Relaxed crystal structures

TiNb3S6 (P6322), relaxed in LDA:
{"group": "P6_322", "cell": {"a": 5.678, "c": 12.193}, "sites": [["Ti", "2c", "1/3", "2/3", 0.25], ["Nb", "2a", 0, 0, 0], ["Nb", "4f", "1/3", "2/3", 0.9983], ["S", "12i", 0.3322, 0.0002, 0.3713]]}

TiNbIr6 (P4/mmm), relaxed in r2SCAN:
{"group": "P4/mmm", "cell": {"a": 3.878, "c": 7.74}, "sites": [["Ti", "1a", 0, 0, 0], ["Nb", "1b", 0, 0, 0.5], ["Ir", "1c", 0.5, 0.5, 0], ["Ir", "1d", 0.5, 0.5, 0.5], ["Ir", "4i", 0, 0.5, 0.2485]]}

TiNbPd8 (Amm2), relaxed in r2SCAN:
{"group": "Amm2", "cell": {"a": 3.904, "b": 3.936, "c": 19.569}, "sites": [["Ti", "2a", 0, 0, 0.1], ["Nb", "2b", 0.5, 0, 0.4011], ["Pd", "2b", 0.5, 0, 0.0003], ["Pd", "2a", 0, 0, 0.4999], ["Pd", "2b", 0.5, 0, 0.6018], ["Pd", "2a", 0, 0, 0.8976], ["Pd", "2b", 0.5, 0, 0.1954], ["Pd", "2a", 0, 0, 0.699], ["Pd", "2b", 0.5, 0, 0.8006], ["Pd", "2a", 0, 0, 0.3028]]}

TiNbPt8 (Amm2), relaxed in r2SCAN:
{"group": "Amm2", "cell": {"a": 3.908, "b": 3.961, "c": 19.862}, "sites": [["Ti", "2a", 0, 0, 0.1], ["Nb", "2b", 0.5, 0, 0.4028], ["Pt", "2b", 0.5, 0, 0.0013], ["Pt", "2a", 0, 0, 0.5014], ["Pt", "2b", 0.5, 0, 0.6031], ["Pt", "2a", 0, 0, 0.8978], ["Pt", "2b", 0.5, 0, 0.1953], ["Pt", "2a", 0, 0, 0.7002], ["Pt", "2b", 0.5, 0, 0.8009], ["Pt", "2a", 0, 0, 0.3045]]}

TiNbPt6 (P-6m2), no spin, relaxed in r2SCAN:
{"group": "P-6m2", "cell": {"a": 5.569, "c": 4.58}, "sites": [["Ti", "1c", "1/3", "2/3", 0], ["Nb", "1f", "2/3", "1/3", 0.5], ["Pt", "3j", 0.8321, 0.1679, 0], ["Pt", "3k", 0.168, 0.832, 0.5]]}

TiNbPt8 (P-3m1), relaxed in r2SCAN:
{"group": "P-3m1", "cell": {"a": 5.573, "c": 22.85}, "sites": [["Pt", "2d", "1/3", "2/3", 0.051], ["Pt", "6i", 0.8342, 0.1658, 0.052], ["Nb", "2c", 0, 0, 0.1468], ["Pt", "6i", 0.5027, 0.4973, 0.1543], ["Ti", "2d", "2/3", "1/3", 0.2499], ["Pt", "6i", 0.1661, 0.8339, 0.2515], ["Nb", "2c", 0, 0, 0.3481], ["Pt", "6i", 0.5002, 0.4998, 0.3518], ["Ti", "2d", "2/3", "1/3", 0.4466], ["Pt", "6i", 0.1663, 0.8337, 0.451]]}

TiNbPt6 (P4/mmm), no spin, relaxed in r2SCAN:
{"group": "P4/mmm", "cell": {"a": 3.923, "c": 7.999}, "sites": [["Ti", "1a", 0, 0, 0], ["Nb", "1d", 0.5, 0.5, 0.5], ["Pt", "1c", 0.5, 0.5, 0], ["Pt", "1b", 0, 0, 0.5], ["Pt", "4i", 0, 0.5, 0.2493]]}

TiNbPt8 (R-3m), relaxed in r2SCAN:
{"group": "R-3m", "cell": {"a": 5.57, "c": 68.602}, "sites": [["Pt", "6c", 0, 0, 0.6835], ["Pt", "18h", 0.4988, 0.5012, 0.684], ["Nb", "6c", 0, 0, 0.0495], ["Pt", "18h", 0.4977, 0.5023, 0.0512], ["Ti", "6c", 0, 0, 0.4155], ["Pt", "18h", 0.4999, 0.5001, 0.4172], ["Ti", "6c", 0, 0, 0.1159], ["Pt", "18h", 0.5003, 0.4997, 0.1167], ["Nb", "6c", 0, 0, 0.8174], ["Pt", "18h", 0.4993, 0.5007, 0.8163]]}

TiNbPt8 (P-4m2), relaxed in r2SCAN:
{"group": "P-4m2", "cell": {"a": 3.938, "c": 19.804}, "sites": [["Ti", "2e", 0, 0, 0.101], ["Nb", "2g", 0, 0.5, 0.6005], ["Pt", "2g", 0, 0.5, 0.0002], ["Pt", "2f", 0.5, 0.5, 0.0972], ["Pt", "2g", 0, 0.5, 0.1957], ["Pt", "2g", 0, 0.5, 0.8082], ["Pt", "2e", 0, 0, 0.3018], ["Pt", "2f", 0.5, 0.5, 0.2983], ["Pt", "2g", 0, 0.5, 0.3958], ["Pt", "1c", 0.5, 0.5, 0.5], ["Pt", "1d", 0, 0, 0.5]]}

TiNbPt8 (P4/m), relaxed in r2SCAN:
{"group": "P4/m", "cell": {"a": 6.266, "c": 3.926}, "sites": [["Ti", "1a", 0, 0, 0], ["Nb", "1d", 0.5, 0.5, 0.5], ["Pt", "4j", 0.2006, 0.3985, 0], ["Pt", "4k", 0.7048, 0.8978, 0.5]]}

TiNbPd8 (R-3m), relaxed in r2SCAN:
{"group": "R-3m", "cell": {"a": 5.537, "c": 67.919}, "sites": [["Pd", "6c", 0, 0, 0.6835], ["Pd", "18h", 0.4991, 0.5009, 0.684], ["Nb", "6c", 0, 0, 0.0484], ["Pd", "18h", 0.4985, 0.5015, 0.051], ["Ti", "6c", 0, 0, 0.4149], ["Pd", "18h", 0.5004, 0.4996, 0.4171], ["Ti", "6c", 0, 0, 0.1155], ["Pd", "18h", 0.5001, 0.4999, 0.1167], ["Nb", "6c", 0, 0, 0.817], ["Pd", "18h", 0.4991, 0.5009, 0.8164]]}

TiNbPd8 (P-4m2), no spin, relaxed in r2SCAN:
{"group": "P-4m2", "cell": {"a": 3.924, "c": 19.518}, "sites": [["Ti", "2e", 0, 0, 0.1013], ["Nb", "2g", 0, 0.5, 0.6017], ["Pd", "2g", 0, 0.5, -0.0001], ["Pd", "2f", 0.5, 0.5, 0.0981], ["Pd", "2g", 0, 0.5, 0.1967], ["Pd", "2g", 0, 0.5, 0.8069], ["Pd", "2e", 0, 0, 0.3012], ["Pd", "2f", 0.5, 0.5, 0.2996], ["Pd", "2g", 0, 0.5, 0.3971], ["Pd", "1c", 0.5, 0.5, 0.5], ["Pd", "1d", 0, 0, 0.5]]}

TiNbPd8 (Pmm2), relaxed in r2SCAN:
{"group": "Pmm2", "cell": {"a": 3.925, "b": 3.931, "c": 19.489}, "sites": [["Nb", "1a", 0, 0, 0], ["Pd", "1d", 0.5, 0.5, 0.0004], ["Pd", "1b", 0, 0.5, 0.0972], ["Pd", "1c", 0.5, 0, 0.0989], ["Pd", "1a", 0, 0, 0.205], ["Pd", "1d", 0.5, 0.5, 0.2021], ["Ti", "1b", 0, 0.5, 0.2963], ["Pd", "1c", 0.5, 0, 0.3004], ["Pd", "1a", 0, 0, 0.3985], ["Pd", "1d", 0.5, 0.5, 0.3986], ["Ti", "1b", 0, 0.5, 0.4995], ["Pd", "1c", 0.5, 0, 0.4957], ["Pd", "1a", 0, 0, 0.5973], ["Pd", "1d", 0.5, 0.5, 0.5971], ["Nb", "1c", 0.5, 0, 0.6981], ["Pd", "1b", 0, 0.5, 0.6992], ["Pd", "1a", 0, 0, 0.7951], ["Pd", "1d", 0.5, 0.5, 0.7975], ["Pd", "1b", 0, 0.5, 0.9007], ["Pd", "1c", 0.5, 0, 0.9042]]}
